Relaxed structures from a DFT study of an adlayer of N(CH3)2 on Si-terminated HfSi(210) (axes b < c < a)

They can include metastable forms and reference structures, such as a clean host or a free molecule. Learned potentials proposed many of the starting structures, and made any amorphous part.

A slab (C2H6Hf24NSi24), relaxed in rev-vdW-DF2 with the first 20 atoms held:
57
Lattice="11.48 0 0 -4.7718 9.3161 0 0 0 22.5" pbc="T T F"
Si 0.788 1.233 6
Si 4.815 4.577 6
Si -1.598 5.891 6
Si 2.429 9.235 6
Hf 9.566 1.217 6.156
Hf 3.223 2.393 6.156
Hf 7.18 5.875 6.156
Hf 0.837 7.051 6.156
Hf 6.514 2.595 6.669
Hf 0.172 3.771 6.669
Hf 4.129 7.253 6.669
Hf -2.214 8.428 6.669
Si 4.923 0.411 6.825
Si 8.95 3.754 6.825
Si 2.537 5.069 6.825
Si 6.564 8.412 6.825
Si 2.329 3.303 8.543
Si 7.395 4.618 8.543
Si -0.057 7.961 8.543
Si 5.009 9.276 8.543
Hf 4.686 4.611 8.747
Hf 2.301 9.263 8.738
Hf 0.745 1.105 8.771
Hf -1.649 5.763 8.762
Hf 1.638 5.995 9.232
Hf 4.049 1.326 9.276
Hf 9.185 2.485 9.252
Si 0.081 3.75 9.349
Hf 6.788 7.141 9.255
Si 4.065 7.183 9.348
Si 6.465 2.515 9.361
Si -2.307 8.407 9.361
Hf 2.221 3.323 11.185
Si 4.922 3.341 11.233
Hf 7.36 4.519 11.18
Hf -0.163 7.946 11.162
Hf 4.969 9.177 11.194
Si 2.542 7.988 11.322
Si -0.159 2.058 11.37
Si -2.551 6.711 11.365
Hf 1.563 0.05 11.646
Hf -0.805 4.723 11.624
Hf 4.335 5.899 11.614
Hf 6.698 1.25 11.709
Si 1.594 5.833 12.039
Si 3.914 1.196 12.141
Si 9.021 2.526 12.072
Si 6.628 7.188 12.07
N 5.26 1.184 13.521
H 0.362 8.36 13.684
H 5.286 3.275 13.931
C 0.425 9.258 14.324
C 5.278 2.322 14.473
H 1.342 9.154 14.928
H -0.453 9.265 14.996
H 4.39 2.29 15.129
H 6.186 2.267 15.097

A slab (C2H6Hf24NSi24), relaxed in rev-vdW-DF2 with the first 20 atoms held:
57
Lattice="11.48 0 0 -4.7718 9.3161 0 0 0 22.5" pbc="T T F"
Si 0.788 1.233 6
Si 4.815 4.577 6
Si -1.598 5.891 6
Si 2.429 9.235 6
Hf 9.566 1.217 6.156
Hf 3.223 2.393 6.156
Hf 7.18 5.875 6.156
Hf 0.837 7.051 6.156
Hf 6.514 2.595 6.669
Hf 0.172 3.771 6.669
Hf 4.129 7.253 6.669
Hf -2.214 8.428 6.669
Si 4.923 0.411 6.825
Si 8.95 3.754 6.825
Si 2.537 5.069 6.825
Si 6.564 8.412 6.825
Si 2.329 3.303 8.543
Si 7.395 4.618 8.543
Si -0.057 7.961 8.543
Si 5.009 9.276 8.543
Hf 2.304 9.272 8.735
Hf 0.742 1.11 8.755
Hf 4.691 4.607 8.77
Hf -1.646 5.772 8.758
Hf 4.031 1.337 9.237
Hf 9.181 2.483 9.245
Hf 1.646 6.007 9.234
Si 0.079 3.767 9.344
Hf 6.794 7.141 9.257
Si -2.311 8.416 9.347
Si 6.466 2.517 9.424
Si 4.074 7.187 9.357
Hf 2.249 3.348 11.176
Hf 7.379 4.54 11.189
Hf -0.151 8.006 11.172
Hf 5.013 9.191 11.19
Si -0.135 2.091 11.347
Si 2.566 7.993 11.305
Si 4.959 3.332 11.365
Si -2.529 6.741 11.365
Hf 1.584 0.09 11.617
Hf -0.781 4.759 11.619
Hf 4.363 5.91 11.626
Si 3.933 1.221 12.025
Hf 6.722 1.231 11.97
Si 9.085 2.578 12.019
Si 1.615 5.874 12.051
Si 6.66 7.199 12.074
N 6.638 1.119 14.02
H 1.327 8.393 14.143
H 7.148 3.151 14.326
C 1.457 9.272 14.79
C 6.827 2.267 14.894
H 5.27 0.143 15.315
H 5.884 2.523 15.418
H 2.217 9.022 15.556
H 7.594 2.056 15.665

A slab (C2H6Hf24NSi24), relaxed in rev-vdW-DF2 with the first 20 atoms held:
57
Lattice="11.48 0 0 -4.7718 9.3161 0 0 0 22.5" pbc="T T F"
Si 0.788 1.233 6
Si 4.815 4.577 6
Si -1.598 5.891 6
Si 2.429 9.235 6
Hf 9.566 1.217 6.156
Hf 3.223 2.393 6.156
Hf 7.18 5.875 6.156
Hf 0.837 7.051 6.156
Hf 6.514 2.595 6.669
Hf 0.172 3.771 6.669
Hf 4.129 7.253 6.669
Hf -2.214 8.428 6.669
Si 4.923 0.411 6.825
Si 8.95 3.754 6.825
Si 2.537 5.069 6.825
Si 6.564 8.412 6.825
Si 2.329 3.303 8.543
Si 7.395 4.618 8.543
Si -0.057 7.961 8.543
Si 5.009 9.276 8.543
Hf 2.304 9.272 8.735
Hf 0.742 1.11 8.755
Hf 4.691 4.607 8.77
Hf -1.646 5.772 8.758
Hf 4.032 1.337 9.236
Hf 9.181 2.483 9.245
Hf 1.646 6.007 9.234
Si 0.078 3.767 9.344
Hf 6.795 7.141 9.257
Si -2.311 8.416 9.347
Si 6.466 2.517 9.424
Si 4.074 7.187 9.357
Hf 2.249 3.348 11.175
Hf 7.379 4.54 11.19
Hf -0.151 8.006 11.172
Hf 5.013 9.191 11.191
Si -0.135 2.091 11.346
Si 2.566 7.992 11.305
Si 4.959 3.332 11.366
Si -2.529 6.741 11.365
Hf 1.583 0.09 11.617
Hf -0.781 4.759 11.619
Hf 4.363 5.909 11.627
Si 3.933 1.222 12.024
Hf 6.721 1.229 11.97
Si 9.084 2.578 12.017
Si 1.615 5.874 12.051
Si 6.66 7.199 12.074
N 6.633 1.098 14.021
H 1.233 8.396 14.121
H 7.234 3.101 14.356
C 1.4 9.261 14.777
C 6.873 2.224 14.911
H 5.221 0.169 15.303
H 5.942 2.513 15.439
H 2.147 8.969 15.541
H 7.629 1.967 15.679

A slab (C2H6Hf24NSi24), relaxed in rev-vdW-DF2 with the first 20 atoms held:
57
Lattice="11.48 0 0 -4.7718 9.3161 0 0 0 22.5" pbc="T T F"
Si 0.788 1.233 6
Si 4.815 4.577 6
Si -1.598 5.891 6
Si 2.429 9.235 6
Hf 9.566 1.217 6.156
Hf 3.223 2.393 6.156
Hf 7.18 5.875 6.156
Hf 0.837 7.051 6.156
Hf 6.514 2.595 6.669
Hf 0.172 3.771 6.669
Hf 4.129 7.253 6.669
Hf -2.214 8.428 6.669
Si 4.923 0.411 6.825
Si 8.95 3.754 6.825
Si 2.537 5.069 6.825
Si 6.564 8.412 6.825
Si 2.329 3.303 8.543
Si 7.395 4.618 8.543
Si -0.057 7.961 8.543
Si 5.009 9.276 8.543
Hf 4.688 4.616 8.735
Hf 0.738 1.112 8.761
Hf -1.64 5.768 8.754
Hf 2.305 9.268 8.763
Hf 4.03 1.347 9.239
Hf 1.644 5.997 9.23
Hf 9.181 2.483 9.255
Si 0.078 3.756 9.348
Hf 6.793 7.138 9.255
Si -2.307 8.422 9.346
Si 6.458 2.53 9.356
Si 4.079 7.18 9.424
Hf 2.233 3.341 11.178
Hf 7.394 4.541 11.184
Hf -0.138 8.009 11.173
Hf 4.994 9.204 11.192
Si 4.948 3.326 11.301
Si -2.522 6.752 11.34
Si -0.144 2.083 11.37
Si 2.576 7.985 11.355
Hf 1.603 0.1 11.625
Hf 6.748 1.248 11.622
Hf -0.802 4.751 11.614
Si 1.556 5.875 12.017
Hf 4.363 5.881 11.961
Si 4.002 1.216 12.062
Si 9.043 2.545 12.072
Si 6.705 7.236 12.051
N 4.47 5.794 14.008
H 5.984 4.319 14.083
H 3.018 7.299 14.337
C 5.405 4.971 14.755
C 3.704 6.649 14.899
H 6.121 5.598 15.325
H 4.872 4.321 15.476
H 4.376 7.297 15.497
H 3.101 6.047 15.607

A slab (C4H12Hf24N2Si24), relaxed in rev-vdW-DF2 with the first 20 atoms held:
66
Lattice="11.48 0 0 -4.7718 9.3161 0 0 0 22.5" pbc="T T F"
Si 0.788 1.233 6
Si 4.815 4.577 6
Si -1.598 5.891 6
Si 2.429 9.235 6
Hf 9.566 1.217 6.156
Hf 3.223 2.393 6.156
Hf 7.18 5.875 6.156
Hf 0.837 7.051 6.156
Hf 6.514 2.595 6.669
Hf 0.172 3.771 6.669
Hf 4.129 7.253 6.669
Hf -2.214 8.428 6.669
Si 4.923 0.411 6.825
Si 8.95 3.754 6.825
Si 2.537 5.069 6.825
Si 6.564 8.412 6.825
Si 2.329 3.303 8.543
Si 7.395 4.618 8.543
Si -0.057 7.961 8.543
Si 5.009 9.276 8.543
Hf 0.744 1.115 8.749
Hf 4.698 4.603 8.749
Hf -1.642 5.773 8.749
Hf 2.312 9.261 8.749
Hf 4.035 1.348 9.23
Hf 9.186 2.48 9.249
Hf 1.649 6.007 9.23
Hf 6.8 7.138 9.249
Si 0.076 3.768 9.336
Si -2.311 8.425 9.337
Si 6.478 2.516 9.426
Si 4.091 7.175 9.426
Hf 2.248 3.364 11.166
Hf 7.41 4.542 11.193
Hf -0.138 8.023 11.165
Hf 5.024 9.201 11.193
Si -0.124 2.099 11.348
Si 4.965 3.347 11.316
Si -2.51 6.757 11.348
Si 2.58 8.007 11.318
Hf 1.599 0.103 11.606
Hf -0.787 4.761 11.605
Si 3.94 1.247 12.019
Hf 6.729 1.244 11.977
Si 9.099 2.572 12.022
Si 1.554 5.905 12.018
Hf 4.343 5.9 11.973
Si 6.712 7.229 12.022
N 6.634 1.125 14.031
N 4.243 5.77 14.027
H 3.532 3.776 14.118
H 1.172 8.441 14.135
H 7.292 3.11 14.372
H 4.918 7.746 14.384
C 3.717 4.639 14.774
C 1.355 9.307 14.787
C 6.941 2.229 14.928
C 4.564 6.863 14.933
H 5.176 0.246 15.299
H 2.763 4.903 15.276
H 6.044 2.526 15.507
H 3.673 7.159 15.521
H 4.433 4.322 15.559
H 2.082 8.998 15.564
H 7.729 1.942 15.653
H 5.354 6.562 15.651

A slab (C4H12Hf24N2Si24), relaxed in rev-vdW-DF2 with the first 20 atoms held:
66
Lattice="11.48 0 0 -4.7718 9.3161 0 0 0 22.5" pbc="T T F"
Si 0.788 1.233 6
Si 4.815 4.577 6
Si -1.598 5.891 6
Si 2.429 9.235 6
Hf 9.566 1.217 6.156
Hf 3.223 2.393 6.156
Hf 7.18 5.875 6.156
Hf 0.837 7.051 6.156
Hf 6.514 2.595 6.669
Hf 0.172 3.771 6.669
Hf 4.129 7.253 6.669
Hf -2.214 8.428 6.669
Si 4.923 0.411 6.825
Si 8.95 3.754 6.825
Si 2.537 5.069 6.825
Si 6.564 8.412 6.825
Si 2.329 3.303 8.543
Si 7.395 4.618 8.543
Si -0.057 7.961 8.543
Si 5.009 9.276 8.543
Hf 0.744 1.115 8.749
Hf 4.697 4.603 8.75
Hf -1.642 5.773 8.749
Hf 2.311 9.261 8.749
Hf 4.035 1.348 9.23
Hf 9.186 2.481 9.25
Hf 1.65 6.007 9.23
Hf 6.8 7.139 9.248
Si 0.076 3.768 9.336
Si -2.31 8.425 9.337
Si 6.477 2.517 9.425
Si 4.091 7.175 9.426
Hf 2.248 3.365 11.165
Hf 7.41 4.542 11.192
Hf -0.138 8.023 11.165
Hf 5.025 9.201 11.192
Si -0.124 2.099 11.348
Si 4.966 3.347 11.317
Si -2.51 6.757 11.348
Si 2.58 8.007 11.319
Hf 1.599 0.104 11.606
Hf -0.787 4.762 11.606
Si 3.941 1.246 12.019
Hf 6.73 1.246 11.974
Si 9.099 2.572 12.024
Si 1.554 5.907 12.017
Hf 4.343 5.899 11.977
Si 6.711 7.229 12.021
N 6.637 1.143 14.028
N 4.241 5.75 14.03
H 3.457 3.782 14.105
H 1.256 8.434 14.149
H 7.2 3.161 14.344
H 5 7.691 14.411
C 3.67 4.634 14.768
C 1.405 9.312 14.794
C 6.902 2.268 14.912
C 4.602 6.821 14.948
H 5.217 0.217 15.305
H 2.724 4.928 15.267
H 6 2.523 15.502
H 3.72 7.152 15.531
H 7.714 2.027 15.627
H 4.37 4.285 15.553
H 2.145 9.039 15.573
H 5.37 6.479 15.671

A slab (C4H12Hf24N2Si24), relaxed in rev-vdW-DF2 with the first 20 atoms held:
66
Lattice="11.48 0 0 -4.7718 9.3161 0 0 0 22.5" pbc="T T F"
Si 0.788 1.233 6
Si 4.815 4.577 6
Si -1.598 5.891 6
Si 2.429 9.235 6
Hf 9.566 1.217 6.156
Hf 3.223 2.393 6.156
Hf 7.18 5.875 6.156
Hf 0.837 7.051 6.156
Hf 6.514 2.595 6.669
Hf 0.172 3.771 6.669
Hf 4.129 7.253 6.669
Hf -2.214 8.428 6.669
Si 4.923 0.411 6.825
Si 8.95 3.754 6.825
Si 2.537 5.069 6.825
Si 6.564 8.412 6.825
Si 2.329 3.303 8.543
Si 7.395 4.618 8.543
Si -0.057 7.961 8.543
Si 5.009 9.276 8.543
Hf 0.743 1.115 8.749
Hf 4.697 4.603 8.749
Hf -1.643 5.773 8.749
Hf 2.311 9.261 8.749
Hf 4.035 1.348 9.23
Hf 9.186 2.481 9.249
Hf 1.65 6.007 9.23
Hf 6.8 7.139 9.249
Si 0.075 3.768 9.336
Si -2.311 8.426 9.337
Si 6.477 2.517 9.425
Si 4.091 7.175 9.425
Hf 2.248 3.365 11.165
Hf 7.41 4.542 11.192
Hf -0.138 8.023 11.165
Hf 5.024 9.2 11.192
Si -0.125 2.099 11.348
Si 4.965 3.348 11.317
Si -2.51 6.757 11.348
Si 2.58 8.007 11.318
Hf 1.599 0.103 11.606
Hf -0.787 4.762 11.606
Si 3.94 1.247 12.018
Hf 6.729 1.245 11.974
Si 9.098 2.571 12.023
Si 1.553 5.907 12.017
Hf 4.342 5.9 11.975
Si 6.711 7.229 12.022
N 6.625 1.132 14.028
N 4.234 5.765 14.028
H 3.499 3.78 14.117
H 1.185 8.441 14.139
H 7.246 3.131 14.359
H 4.939 7.731 14.39
C 3.689 4.641 14.773
C 1.351 9.314 14.786
C 6.913 2.246 14.919
C 4.559 6.856 14.935
H 5.163 0.246 15.285
H 2.734 4.916 15.267
H 6.012 2.528 15.499
H 3.665 7.171 15.508
H 7.708 1.978 15.644
H 4.394 4.316 15.563
H 2.073 9.02 15.575
H 5.332 6.544 15.667

A slab (C4H12Hf24N2Si24), relaxed in rev-vdW-DF2 with the first 20 atoms held:
66
Lattice="11.48 0 0 -4.7718 9.3161 0 0 0 22.5" pbc="T T F"
Si 0.788 1.233 6
Si 4.815 4.577 6
Si -1.598 5.891 6
Si 2.429 9.235 6
Hf 9.566 1.217 6.156
Hf 3.223 2.393 6.156
Hf 7.18 5.875 6.156
Hf 0.837 7.051 6.156
Hf 6.514 2.595 6.669
Hf 0.172 3.771 6.669
Hf 4.129 7.253 6.669
Hf -2.214 8.428 6.669
Si 4.923 0.411 6.825
Si 8.95 3.754 6.825
Si 2.537 5.069 6.825
Si 6.564 8.412 6.825
Si 2.329 3.303 8.543
Si 7.395 4.618 8.543
Si -0.057 7.961 8.543
Si 5.009 9.276 8.543
Hf 4.692 4.615 8.735
Hf -1.641 5.774 8.734
Hf 0.735 1.122 8.778
Hf 2.309 9.273 8.754
Hf 4.03 1.352 9.246
Hf 9.183 2.485 9.245
Hf 1.648 6.008 9.215
Hf 6.806 7.138 9.251
Si -2.301 8.431 9.347
Si 6.456 2.529 9.351
Si 0.078 3.779 9.417
Si 4.089 7.181 9.412
Hf 2.251 3.349 11.184
Hf 7.409 4.531 11.172
Hf -0.115 8.038 11.176
Hf 5.014 9.207 11.186
Si 4.962 3.329 11.303
Si -2.502 6.749 11.295
Si 2.602 7.993 11.339
Si -0.123 2.088 11.376
Hf 1.615 0.1 11.629
Hf 6.744 1.241 11.612
Si 9.036 2.483 12.03
Hf -0.814 4.744 11.97
Si 1.604 5.907 11.956
Hf 4.383 5.884 11.954
Si 6.733 7.226 12.046
Si 4.004 1.231 12.075
N -0.928 4.732 14.025
N 4.473 5.77 14.004
H 6.005 4.314 14.083
H 8.524 5.324 14.128
H 1.086 4.169 14.35
H 2.971 7.223 14.341
C -2.143 4.98 14.783
C 5.417 4.959 14.753
C 0.155 4.335 14.91
C 3.686 6.603 14.899
H 8.996 4.063 15.308
H 6.122 5.593 15.329
H -0.096 3.397 15.446
H 4.888 4.301 15.472
H -1.974 5.764 15.549
H 4.34 7.278 15.488
H 3.113 5.982 15.618
H 0.347 5.116 15.674

A slab (C6H18Hf24N3Si24), relaxed in rev-vdW-DF2 with the first 20 atoms held:
75
Lattice="11.48 0 0 -4.7718 9.3161 0 0 0 22.5" pbc="T T F"
Si 0.788 1.233 6
Si 4.815 4.577 6
Si -1.598 5.891 6
Si 2.429 9.235 6
Hf 9.566 1.217 6.156
Hf 3.223 2.393 6.156
Hf 7.18 5.875 6.156
Hf 0.837 7.051 6.156
Hf 6.514 2.595 6.669
Hf 0.172 3.771 6.669
Hf 4.129 7.253 6.669
Hf -2.214 8.428 6.669
Si 4.923 0.411 6.825
Si 8.95 3.754 6.825
Si 2.537 5.069 6.825
Si 6.564 8.412 6.825
Si 2.329 3.303 8.543
Si 7.395 4.618 8.543
Si -0.057 7.961 8.543
Si 5.009 9.276 8.543
Hf 0.744 1.119 8.734
Hf 4.703 4.612 8.741
Hf -1.642 5.783 8.759
Hf 2.312 9.259 8.751
Hf 4.034 1.358 9.223
Hf 9.195 2.481 9.248
Hf 1.65 6.013 9.233
Hf 6.806 7.138 9.229
Si 0.081 3.777 9.337
Si 6.483 2.518 9.418
Si 4.091 7.178 9.422
Si -2.305 8.447 9.41
Hf 2.274 3.384 11.161
Hf 7.432 4.544 11.181
Hf -0.118 8.03 11.174
Hf 5.029 9.194 11.189
Si -0.115 2.1 11.294
Si 4.994 3.358 11.305
Si -2.495 6.769 11.343
Si 2.59 8.009 11.323
Hf -0.778 4.767 11.605
Hf 1.581 0.116 11.963
Hf 6.748 1.245 11.978
Si 3.985 1.288 11.988
Si 9.125 2.565 12.025
Si 1.562 5.911 12.026
Hf 4.341 5.898 11.973
Si 6.703 7.168 11.962
N 1.547 0.23 14.02
N 6.649 1.095 14.033
N 4.267 5.816 14.03
H 1.352 2.336 14.093
H 3.545 3.831 14.141
H 1.027 8.47 14.097
H 7.466 3.01 14.428
H -3.021 7.47 14.371
H 4.991 7.781 14.353
C 1.492 1.476 14.765
C 3.745 4.694 14.792
C 1.269 9.311 14.764
C 4.611 6.917 14.917
C -3.062 8.42 14.922
C 7.025 2.155 14.958
H 5.105 0.318 15.267
H 2.424 1.639 15.346
H 2.802 4.964 15.312
H 0.645 1.47 15.481
H 6.141 2.519 15.519
H 3.726 7.248 15.496
H -2.125 8.516 15.51
H 1.957 8.931 15.546
H 4.473 4.371 15.563
H 5.39 6.611 15.645
H -3.902 8.362 15.645
H 7.764 1.789 15.7

A slab (C6H18Hf24N3Si24), relaxed in rev-vdW-DF2 with the first 20 atoms held:
75
Lattice="11.48 0 0 -4.7718 9.3161 0 0 0 22.5" pbc="T T F"
Si 0.788 1.233 6
Si 4.815 4.577 6
Si -1.598 5.891 6
Si 2.429 9.235 6
Hf 9.566 1.217 6.156
Hf 3.223 2.393 6.156
Hf 7.18 5.875 6.156
Hf 0.837 7.051 6.156
Hf 6.514 2.595 6.669
Hf 0.172 3.771 6.669
Hf 4.129 7.253 6.669
Hf -2.214 8.428 6.669
Si 4.923 0.411 6.825
Si 8.95 3.754 6.825
Si 2.537 5.069 6.825
Si 6.564 8.412 6.825
Si 2.329 3.303 8.543
Si 7.395 4.618 8.543
Si -0.057 7.961 8.543
Si 5.009 9.276 8.543
Hf 0.745 1.122 8.737
Hf 4.701 4.609 8.741
Hf 2.315 9.258 8.746
Hf -1.646 5.786 8.766
Hf 4.036 1.355 9.21
Hf 1.651 6.014 9.234
Hf 6.805 7.142 9.231
Hf 9.197 2.48 9.255
Si 0.081 3.779 9.338
Si 6.487 2.517 9.411
Si 4.092 7.172 9.424
Si -2.311 8.449 9.413
Hf 2.268 3.391 11.166
Hf 7.427 4.548 11.185
Hf -0.124 8.024 11.174
Hf 5.033 9.196 11.18
Si -0.117 2.105 11.299
Si 4.994 3.341 11.29
Si 2.593 8 11.313
Si -2.498 6.768 11.364
Hf -0.782 4.763 11.61
Si 3.99 1.27 11.948
Hf 1.569 0.112 11.976
Hf 6.77 1.236 11.973
Si 9.124 2.571 12.04
Si 1.557 5.922 12.026
Hf 4.337 5.86 11.977
Si 6.69 7.164 11.976
N 1.364 0.301 14.024
H 10.723 0.375 14.036
N 6.847 1.071 14.014
H 2.917 3.874 13.988
N 4.282 5.506 14.022
H 6.148 3.067 14.164
H 2.792 8.416 14.24
H 3.43 0.199 14.494
H 5.701 6.986 14.558
C 0.099 0.46 14.724
C 3.425 4.542 14.699
C 6.488 2.236 14.806
C 2.528 9.293 14.849
C 2.457 0.313 14.989
C 5.034 6.251 15.026
H 0.034 1.459 15.204
H 2.646 5.051 15.303
H 8.191 0.271 15.442
H 7.353 2.6 15.399
H 4.018 3.904 15.385
H 5.666 2 15.511
H 6.69 9.014 15.521
H 2.469 1.262 15.564
H 5.65 5.567 15.645
H 1.74 8.988 15.568
H 4.352 6.791 15.713
H -2.429 8.802 15.719

A slab (C6H18Hf24N3Si24), relaxed in rev-vdW-DF2 with the first 20 atoms held:
75
Lattice="11.48 0 0 -4.7718 9.3161 0 0 0 22.5" pbc="T T F"
Si 0.788 1.233 6
Si 4.815 4.577 6
Si -1.598 5.891 6
Si 2.429 9.235 6
Hf 9.566 1.217 6.156
Hf 3.223 2.393 6.156
Hf 7.18 5.875 6.156
Hf 0.837 7.051 6.156
Hf 6.514 2.595 6.669
Hf 0.172 3.771 6.669
Hf 4.129 7.253 6.669
Hf -2.214 8.428 6.669
Si 4.923 0.411 6.825
Si 8.95 3.754 6.825
Si 2.537 5.069 6.825
Si 6.564 8.412 6.825
Si 2.329 3.303 8.543
Si 7.395 4.618 8.543
Si -0.057 7.961 8.543
Si 5.009 9.276 8.543
Hf 0.744 1.119 8.734
Hf 4.703 4.612 8.741
Hf -1.643 5.784 8.759
Hf 2.312 9.259 8.751
Hf 4.034 1.358 9.223
Hf 9.195 2.481 9.248
Hf 1.65 6.013 9.233
Hf 6.806 7.138 9.229
Si 0.08 3.777 9.337
Si 6.483 2.518 9.418
Si 4.091 7.178 9.422
Si -2.306 8.447 9.41
Hf 2.273 3.384 11.161
Hf 7.432 4.544 11.181
Hf -0.119 8.03 11.174
Hf 5.028 9.194 11.189
Si -0.116 2.101 11.293
Si 4.993 3.358 11.305
Si -2.496 6.769 11.343
Si 2.589 8.009 11.323
Hf -0.778 4.767 11.605
Hf 1.579 0.117 11.963
Hf 6.747 1.244 11.979
Si 3.984 1.288 11.988
Si 9.124 2.565 12.024
Si 1.562 5.911 12.026
Hf 4.34 5.898 11.972
Si 6.702 7.168 11.962
N 1.542 0.232 14.019
N 6.647 1.083 14.034
N 4.264 5.818 14.03
H 1.35 2.339 14.091
H 3.558 3.827 14.144
H 0.992 8.472 14.088
H 4.97 7.79 14.347
H 7.499 2.981 14.44
H -3.029 7.472 14.373
C 1.486 1.478 14.763
C 3.751 4.693 14.793
C 1.249 9.305 14.759
C 4.595 6.924 14.913
C -3.073 8.422 14.924
C 7.043 2.13 14.965
H 5.091 0.325 15.265
H 2.418 1.641 15.347
H 2.804 4.956 15.311
H 0.637 1.475 15.477
H 6.166 2.506 15.53
H 3.705 7.25 15.488
H -2.141 8.519 15.518
H 1.931 8.911 15.539
H 4.481 4.378 15.567
H 5.375 6.628 15.645
H -3.918 8.365 15.64
H 7.775 1.746 15.704

A slab (C6H18Hf24N3Si24), relaxed in rev-vdW-DF2 with the first 20 atoms held:
75
Lattice="11.48 0 0 -4.7718 9.3161 0 0 0 22.5" pbc="T T F"
Si 0.788 1.233 6
Si 4.815 4.577 6
Si -1.598 5.891 6
Si 2.429 9.235 6
Hf 9.566 1.217 6.156
Hf 3.223 2.393 6.156
Hf 7.18 5.875 6.156
Hf 0.837 7.051 6.156
Hf 6.514 2.595 6.669
Hf 0.172 3.771 6.669
Hf 4.129 7.253 6.669
Hf -2.214 8.428 6.669
Si 4.923 0.411 6.825
Si 8.95 3.754 6.825
Si 2.537 5.069 6.825
Si 6.564 8.412 6.825
Si 2.329 3.303 8.543
Si 7.395 4.618 8.543
Si -0.057 7.961 8.543
Si 5.009 9.276 8.543
Hf 0.744 1.119 8.734
Hf 4.703 4.612 8.741
Hf -1.642 5.783 8.759
Hf 2.312 9.259 8.751
Hf 4.034 1.358 9.223
Hf 9.195 2.481 9.248
Hf 1.65 6.013 9.233
Hf 6.806 7.138 9.229
Si 0.081 3.777 9.337
Si 6.483 2.518 9.418
Si 4.091 7.178 9.422
Si -2.305 8.447 9.41
Hf 2.274 3.384 11.162
Hf 7.432 4.544 11.18
Hf -0.118 8.03 11.173
Hf 5.029 9.194 11.189
Si -0.115 2.1 11.294
Si 4.993 3.358 11.305
Si -2.495 6.769 11.342
Si 2.59 8.01 11.323
Hf -0.778 4.767 11.605
Hf 1.581 0.116 11.963
Hf 6.749 1.247 11.978
Si 3.985 1.288 11.989
Si 9.126 2.565 12.025
Si 1.562 5.912 12.026
Hf 4.341 5.898 11.973
Si 6.703 7.167 11.961
N 1.549 0.224 14.02
N 6.651 1.109 14.033
N 4.266 5.812 14.03
H 1.339 2.328 14.098
H 3.52 3.835 14.139
H 1.065 8.469 14.108
H 7.426 3.044 14.411
H -3.003 7.464 14.366
H 5.016 7.766 14.358
C 6.064 0.001 14.771
C 1.488 1.468 14.767
C 3.727 4.696 14.79
C 7.006 2.183 14.949
C 4.624 6.906 14.92
C -3.05 8.413 14.919
H 5.124 0.31 15.275
H 2.421 1.637 15.345
H 2.785 4.978 15.306
H 0.643 1.455 15.486
H 6.116 2.531 15.51
H 3.742 7.248 15.498
H -2.113 8.514 15.505
H 4.448 4.365 15.565
H 5.398 6.588 15.648
H -3.887 8.347 15.643
H 1.989 8.955 15.554
H 7.755 1.839 15.691

A slab (C8H24Hf24N4Si24), relaxed in rev-vdW-DF2 with the first 20 atoms held:
84
Lattice="11.48 0 0 -4.7718 9.3161 0 0 0 22.5" pbc="T T F"
Si 0.788 1.233 6
Si 4.815 4.577 6
Si -1.598 5.891 6
Si 2.429 9.235 6
Hf 9.566 1.217 6.156
Hf 3.223 2.393 6.156
Hf 7.18 5.875 6.156
Hf 0.837 7.051 6.156
Hf 6.514 2.595 6.669
Hf 0.172 3.771 6.669
Hf 4.129 7.253 6.669
Hf -2.214 8.428 6.669
Si 4.923 0.411 6.825
Si 8.95 3.754 6.825
Si 2.537 5.069 6.825
Si 6.564 8.412 6.825
Si 2.329 3.303 8.543
Si 7.395 4.618 8.543
Si -0.057 7.961 8.543
Si 5.009 9.276 8.543
Hf 0.737 1.136 8.748
Hf 4.701 4.611 8.736
Hf -1.649 5.794 8.748
Hf 2.315 9.269 8.736
Hf 4.04 1.364 9.22
Hf 9.203 2.478 9.233
Hf 1.654 6.022 9.22
Hf 6.817 7.136 9.232
Si 6.483 2.522 9.413
Si 0.082 3.8 9.412
Si 4.097 7.18 9.414
Si -2.304 8.458 9.412
Hf 2.273 3.403 11.176
Hf 7.428 4.558 11.171
Hf -0.112 8.061 11.176
Hf 5.043 9.216 11.171
Si -0.094 2.108 11.311
Si 4.998 3.352 11.302
Si -2.48 6.766 11.312
Si 2.613 8.01 11.302
Hf 1.59 0.101 11.972
Hf 6.758 1.23 11.964
Si 3.993 1.288 11.96
Si 9.107 2.504 11.987
Hf -0.795 4.759 11.971
Si 1.607 5.946 11.96
Hf 4.372 5.888 11.966
Si 6.721 7.162 11.986
N 1.49 0.058 14.031
N 6.827 1.094 14.026
N -0.895 4.713 14.03
N 4.441 5.754 14.028
H 6.269 4.677 14.094
H 3.871 9.312 14.093
H 10.95 0.668 14.161
H 8.57 5.339 14.162
H 1.106 4.093 14.334
H -1.275 8.773 14.339
H 5.005 2.084 14.466
H 2.606 6.719 14.471
C 0.273 0.266 14.796
C 7.96 0.546 14.757
C -2.11 4.931 14.796
C 5.581 5.22 14.759
C 0.183 4.28 14.902
C -2.2 8.953 14.906
C 5.859 1.619 14.976
C 3.465 6.261 14.98
H 8.542 1.348 15.262
H 9.006 3.986 15.253
H 6.155 6.029 15.261
H 6.623 8.634 15.252
H -0.088 3.343 15.43
H -2.464 8.017 15.437
H 5.243 4.513 15.541
H 2.841 9.158 15.538
H 5.476 0.814 15.636
H 0.444 0.989 15.619
H 6.326 2.383 15.631
H 3.09 5.447 15.633
H -1.932 5.654 15.618
H 3.922 7.025 15.641
H 2.782 0.408 15.675
H 0.401 5.046 15.674
